Relaxed structures from a DFT study of the reaction Sn (adatom) + Si (top layer) → Sn (top layer) + Si (adatom) (an adatom's exchange into the top layer) on clean Si(001)-2×1, strained by −3.0% in its plane

They can include metastable forms and reference structures, such as a clean host or a free molecule. Learned potentials proposed many of the starting structures, and made any amorphous part.

A slab (H32Si112Sn), relaxed in r2SCAN+rVV10 with the first 64 atoms held:
145
Lattice="14.9135 0 0 0 14.9135 0 0 0 25" pbc="T T F"
H 1.864 0.753 6
H 5.593 0.753 6
H 9.321 0.753 6
H 13.049 0.753 6
H 1.864 2.975 6
H 5.593 2.975 6
H 9.321 2.975 6
H 13.049 2.975 6
H 1.864 4.482 6
H 5.593 4.482 6
H 9.321 4.482 6
H 13.049 4.482 6
H 1.864 6.704 6
H 5.593 6.704 6
H 9.321 6.704 6
H 13.049 6.704 6
H 1.864 8.21 6
H 5.593 8.21 6
H 9.321 8.21 6
H 13.049 8.21 6
H 1.864 10.432 6
H 5.593 10.432 6
H 9.321 10.432 6
H 13.049 10.432 6
H 1.864 11.938 6
H 5.593 11.938 6
H 9.321 11.938 6
H 13.049 11.938 6
H 1.864 14.16 6
H 5.593 14.16 6
H 9.321 14.16 6
H 13.049 14.16 6
Si 1.864 1.864 6.993
Si 5.593 1.864 6.993
Si 9.321 1.864 6.993
Si 13.049 1.864 6.993
Si 1.864 5.593 6.993
Si 5.593 5.593 6.993
Si 9.321 5.593 6.993
Si 13.049 5.593 6.993
Si 1.864 9.321 6.993
Si 5.593 9.321 6.993
Si 9.321 9.321 6.993
Si 13.049 9.321 6.993
Si 1.864 13.049 6.993
Si 5.593 13.049 6.993
Si 9.321 13.049 6.993
Si 13.049 13.049 6.993
Si 0 1.864 8.38
Si 3.728 1.864 8.38
Si 7.457 1.864 8.38
Si 11.185 1.864 8.38
Si 0 5.593 8.38
Si 3.728 5.593 8.38
Si 7.457 5.593 8.38
Si 11.185 5.593 8.38
Si 0 9.321 8.38
Si 3.728 9.321 8.38
Si 7.457 9.321 8.38
Si 11.185 9.321 8.38
Si 0 13.049 8.38
Si 3.728 13.049 8.38
Si 7.457 13.049 8.38
Si 11.185 13.049 8.38
Si 7.442 0.001 9.762
Si 11.254 0 9.769
Si 3.732 3.728 9.774
Si 7.408 3.729 9.775
Si 11.211 3.736 9.786
Si 14.86 3.728 9.775
Si 11.231 7.447 9.755
Si 3.788 7.455 9.766
Si 7.442 7.453 9.754
Si 14.899 7.458 9.767
Si 3.745 11.19 9.763
Si 7.408 11.186 9.77
Si 11.174 11.193 9.751
Si 14.866 11.188 9.76
Si 3.777 14.906 9.782
Si 14.899 14.908 9.773
Si 9.349 0.001 11.059
Si 1.833 3.741 11.1
Si 9.303 3.751 11.095
Si 1.893 7.43 11.073
Si 9.337 7.452 11.059
Si 1.848 11.164 11.076
Si 9.296 11.163 11.096
Si 1.877 14.888 11.102
Si 5.626 0.004 11.239
Si 5.562 3.714 11.231
Si 5.63 7.437 11.222
Si 13.059 7.43 11.21
Si 5.568 11.191 11.226
Si 13.006 11.237 11.177
Si 13.085 0.017 11.252
Si 13.042 3.755 11.265
Si 1.855 1.854 12.442
Si 9.327 1.863 12.43
Si 1.948 9.299 12.432
Si 9.322 13.052 12.431
Si 1.833 5.604 12.483
Si 9.324 5.628 12.469
Si 9.35 9.282 12.455
Si 12.989 9.355 12.515
Si 1.831 12.998 12.479
Si 5.579 5.571 12.65
Si 5.636 9.313 12.617
Si 5.588 1.859 12.678
Si 13.051 1.881 12.684
Si 13.094 5.616 12.718
Si 5.611 13.054 12.66
Si 13.023 13.057 12.67
Si 0.027 9.345 13.739
Si 11.101 1.745 13.986
Si 3.634 1.751 13.981
Si 0.08 2.014 14.001
Si 7.544 1.965 13.974
Si 7.505 5.472 13.974
Si 3.651 5.708 13.971
Si 11.129 5.703 13.984
Si 3.739 9.118 13.958
Si 11.161 9.26 13.96
Si 7.543 9.406 13.959
Si 0.025 12.948 14.028
Si 7.549 12.927 13.983
Si 3.668 13.172 13.972
Si 11.093 13.216 13.992
Si 0.122 5.639 14.081
Si 2.74 3.74 14.734
Si 10.195 3.731 14.681
Si 2.939 11.126 14.674
Si 10.212 11.219 14.668
Si 8.453 14.907 14.733
Si 0.967 0.024 14.758
Si 8.341 7.434 14.808
Si 0.915 7.59 15.193
Si 0.675 11.058 15.291
Si 10.655 0.024 15.542
Si 7.999 3.722 15.489
Si 0.543 3.779 15.508
Si 3.291 7.439 15.536
Si 8.017 11.16 15.485
Si 3.182 14.909 15.504
Sn 10.786 7.499 15.916
Si 14.345 9.18 16.056
